Relaxed structures from a DFT study of the aqueous equilibrium [Sn(H2O)5]²⁺ + C6H4N3⁻ ⇌ [Sn(C6H5N3)(OH)(H2O)2]⁺ + 2 H2O; ligand, in any protonation state: benzotriazole

They can include metastable forms and fragments. Learned potentials proposed many of the starting structures.

A dissolved species (6 C, 12 H, 3 N, 4 O and 1 Sn atoms, charge +1, singlet), relaxed in B3LYP-D4 in a continuum of water:
26
pbc="F F F"
Sn -0.413 2.127 -2.037
C -0.423 -0.648 1.356
C -0.789 -1.183 2.612
C -0.133 -2.332 3.015
C 0.865 -2.955 2.206
C 1.233 -2.445 0.975
C 0.572 -1.269 0.55
N 0.694 -0.524 -0.579
N -0.169 0.469 -0.446
N -0.86 0.446 0.68
H -1.552 -0.706 3.231
H -0.381 -2.783 3.979
H 1.348 -3.862 2.579
H 1.996 -2.921 0.356
O 1.245 0.501 -2.969
O -2.117 2.605 -0.246
O 1.411 2.985 -0.456
O -2.066 0.377 -2.73
H -1.867 1.896 0.408
H -2.378 0.509 -3.641
H 1.945 3.688 -0.861
H 1.333 -0.111 -2.186
H -1.716 -0.53 -2.71
H 2.118 0.906 -3.1
H -1.945 3.453 0.195
H 2.052 2.307 -0.183

A dissolved species (6 C, 8 H, 3 N, 2 O and 1 Sn atoms, charge +1, singlet), relaxed in B3LYP-D4 in a continuum of water:
20
pbc="F F F"
Sn -1.123 -1.458 2.751
C 0.395 -0.04 0.036
C -0.54 0.916 -0.401
C -0.19 1.654 -1.52
C 1.047 1.462 -2.195
C 1.975 0.522 -1.776
C 1.618 -0.226 -0.643
N 2.234 -1.221 0.063
N 1.497 -1.63 1.077
N 0.394 -0.937 1.081
H -1.485 1.067 0.12
H -0.882 2.41 -1.899
H 1.268 2.076 -3.071
H 2.925 0.367 -2.289
O -1.528 0.562 2.79
O -2.53 -1.662 0.865
H 3.146 -1.652 -0.103
H -2.042 0.801 3.577
H -3.326 -2.198 1.026
H -2.852 -0.813 0.511

A dissolved species (6 C, 10 H, 3 N, 3 O and 1 Sn atoms, charge +1, singlet), relaxed in B3LYP-D4 in a continuum of water:
23
pbc="F F F"
Sn -2.93 -0.828 0.954
C 0.644 0.691 -1.029
C 1.505 1.042 -2.095
C 2.725 1.595 -1.753
C 3.105 1.806 -0.392
C 2.275 1.469 0.66
C 1.023 0.901 0.327
N -0.003 0.467 1.102
N -0.923 0.03 0.259
N -0.596 0.138 -1.018
H 1.215 0.88 -3.135
H 3.425 1.884 -2.541
H 4.083 2.249 -0.186
H 2.565 1.63 1.7
O -1.514 -0.716 2.956
O -2.762 -1.365 -1.433
O -1.792 -2.85 0.926
H -0.748 -0.178 2.613
H -1.917 -0.196 3.671
H -1.968 -0.82 -1.693
H -3.512 -1.021 -1.945
H -2.124 -3.489 0.271
H -1.774 -3.319 1.779

A dissolved species (6 C, 10 H, 3 N, 3 O and 1 Sn atoms, charge +1, singlet), relaxed in B3LYP-D4 in a continuum of water:
23
pbc="F F F"
Sn -1.597 0.797 2.877
C 0.701 0.585 -1.033
C 1.615 1.019 -2.015
C 1.758 0.21 -3.129
C 1.022 -1 -3.28
C 0.12 -1.442 -2.326
C -0.026 -0.62 -1.195
N -0.784 -0.697 -0.068
N -0.543 0.357 0.707
N 0.334 1.139 0.163
H 2.175 1.947 -1.893
H 2.453 0.501 -3.92
H 1.178 -1.597 -4.181
H -0.444 -2.368 -2.439
O -2.338 -1.527 2.13
O -0.131 -0.364 3.753
O 0.194 2.479 2.555
H -1.445 -1.406 0.266
H -1.959 -2.222 2.696
H -3.301 -1.648 2.18
H 0.67 0.147 3.953
H -0.158 3.384 2.57
H 0.503 2.327 1.628

A dissolved species with 12 outer waters (6 C, 32 H, 3 N, 14 O and 1 Sn atoms, charge +1, singlet), relaxed in B3LYP-D4 in a continuum of water:
56
pbc="F F F"
Sn -2.337 0.964 1.608
C -0.204 1.552 -1.002
C -0.228 2.956 -1.107
C 0.586 3.515 -2.077
C 1.404 2.721 -2.928
C 1.44 1.339 -2.833
C 0.616 0.771 -1.846
N 0.402 -0.512 -1.436
N -0.455 -0.546 -0.438
N -0.843 0.67 -0.165
H -0.855 3.561 -0.454
H 0.605 4.601 -2.198
H 2.024 3.221 -3.676
H 2.068 0.724 -3.477
O -3.129 2.489 0.456
O -3.653 -0.491 0.487
H 0.889 -1.401 -1.753
H -3.816 2.995 0.944
H -3.601 -1.439 0.807
H -3.558 -0.502 -0.514
O -3.42 2.314 -2.165
H -4.298 2.65 -2.397
H -3.348 2.425 -1.17
O 2.047 -2.032 1.942
H 2.261 -1.231 1.404
H 1.075 -2.046 2.017
O -0.736 -2.792 1.291
H -0.69 -2.046 0.65
H -0.179 -3.488 0.893
O 1.863 -2.663 -2.144
H 1.809 -3.268 -1.367
H 2.709 -2.167 -2.02
O 3.616 -1.363 4.102
H 3.072 -1.068 4.848
H 2.972 -1.656 3.411
O 4.719 0.661 2.601
H 4.621 1.515 3.048
H 4.358 -0.008 3.236
O 4.027 -1.021 -1.64
H 3.661 -0.519 -0.872
H 4.116 -0.364 -2.347
O 1.602 -4.13 0.187
H 1.969 -3.478 0.83
H 2.077 -4.959 0.347
O 2.956 0.185 0.593
H 3.609 0.462 1.288
H 2.356 0.939 0.48
O -3.343 -0.385 -2.147
H -3.397 0.603 -2.257
H -4.096 -0.739 -2.642
O -3.432 -3.007 1.33
H -2.442 -3.05 1.381
H -3.743 -3.123 2.241
O -5.11 3.955 1.849
H -5.851 3.39 2.12
H -4.765 4.313 2.682

A dissolved species with 12 outer waters (6 C, 34 H, 3 N, 15 O and 1 Sn atoms, charge +1, singlet), relaxed in B3LYP-D4 in a continuum of water:
59
pbc="F F F"
Sn -1.537 1.659 -0.122
C 0.215 -0.589 -3.623
C 0.644 -0.752 -4.957
C 1.208 -1.973 -5.282
C 1.351 -3.016 -4.321
C 0.932 -2.875 -3.008
C 0.357 -1.634 -2.679
N -0.155 -1.118 -1.532
N -0.552 0.132 -1.748
N -0.355 0.477 -2.984
H 0.533 0.051 -5.688
H 1.557 -2.15 -6.301
H 1.806 -3.958 -4.636
H 1.039 -3.671 -2.271
O -2.733 -0.327 0.318
O -0.401 0.948 1.507
O 0.79 2.616 -0.772
H -0.158 -1.495 -0.548
H -2.84 -0.634 1.264
H -3.636 -0.318 -0.089
H 0.532 1.249 1.524
H 1.033 3.282 -0.079
H 0.634 3.077 -1.63
O -1.565 -3.57 2.19
H -1.157 -3.994 2.959
H -0.872 -2.965 1.826
O 2.693 0.656 -0.749
H 3.481 0.998 -1.197
H 2.001 1.357 -0.846
O 1.487 4.009 1.462
H 0.649 4.014 1.975
H 1.91 3.168 1.747
O -5.162 -0.237 -0.899
H -5.882 0.032 -0.307
H -5.442 -1.098 -1.248
O 2.759 -1.827 0.459
H 2.861 -2.51 -0.221
H 2.754 -0.975 -0.035
O 1.931 -0.476 3.9
H 0.969 -0.333 4.057
H 2.356 -0.295 4.753
O -0.822 3.469 2.998
H -0.799 2.568 2.618
H -1.681 3.827 2.726
O 0.103 -1.728 1.096
H 1.085 -1.811 1.007
H -0.071 -0.784 1.342
O -3.008 -1.285 2.813
H -2.331 -0.809 3.346
H -2.602 -2.172 2.667
O -0.827 0.038 3.977
H -1.035 0.78 4.565
H -0.711 0.441 3.072
O 0.103 3.252 -3.349
H -0.18 2.306 -3.361
H -0.717 3.762 -3.438
O 2.428 1.449 1.973
H 2.691 1.026 1.131
H 2.338 0.735 2.648

A dissolved species with 12 outer waters (6 C, 36 H, 3 N, 16 O and 1 Sn atoms, charge +1, singlet), relaxed in B3LYP-D4 in a continuum of water:
62
pbc="F F F"
Sn -1.283 0.569 0.088
C -0.093 0.241 -4.37
C -0.139 0.664 -5.715
C 0.4 -0.196 -6.655
C 0.975 -1.447 -6.288
C 1.028 -1.877 -4.972
C 0.479 -1.003 -4.016
N 0.345 -1.057 -2.664
N -0.245 0.052 -2.226
N -0.524 0.843 -3.219
H -0.58 1.623 -5.99
H 0.389 0.084 -7.711
H 1.386 -2.085 -7.074
H 1.468 -2.834 -4.689
O -2.241 -1.754 -0.156
O 0.189 -0.656 0.936
O 0.573 2.28 -0.074
H 0.697 -1.76 -1.963
H -1.991 -2.258 0.649
H -3.228 -1.695 -0.155
H 1.03 -0.192 1.112
H 0.469 2.861 0.726
H 0.33 2.829 -0.863
O -1.509 1.363 2.686
H -2.429 1.416 2.986
H -1.012 0.883 3.4
O 3.766 -1.481 -0.129
H 3.431 -0.638 0.262
H 4.29 -1.212 -0.898
O -0.209 -2.48 4.752
H -0.937 -2.747 5.334
H -0.526 -2.67 3.83
O -0.935 -2.763 2.16
H -0.476 -3.541 1.764
H -0.424 -1.978 1.827
O 2.107 1.762 3.469
H 1.475 1.132 3.882
H 1.526 2.481 3.133
O 1.266 -2.556 -0.59
H 2.217 -2.3 -0.514
H 0.814 -1.893 0.009
O -4.958 -1.451 -0.252
H -5.326 -1.12 0.583
H -5.452 -2.268 -0.427
O 2.706 0.81 0.966
H 2.587 1.121 1.898
H 2.121 1.393 0.437
O -0.28 3.5 -2.367
H -1.127 3.948 -2.226
H -0.513 2.623 -2.763
O -0.466 6.104 2.757
H -0.748 6.287 3.667
H -1.205 6.411 2.208
O 0.042 0.213 4.595
H -0.039 -0.775 4.693
H -0.146 0.574 5.475
O 0.222 3.468 2.309
H -0.066 4.394 2.484
H -0.537 2.879 2.527
O 0.508 -4.752 0.841
H -0.034 -5.327 0.28
H 0.843 -4.043 0.236
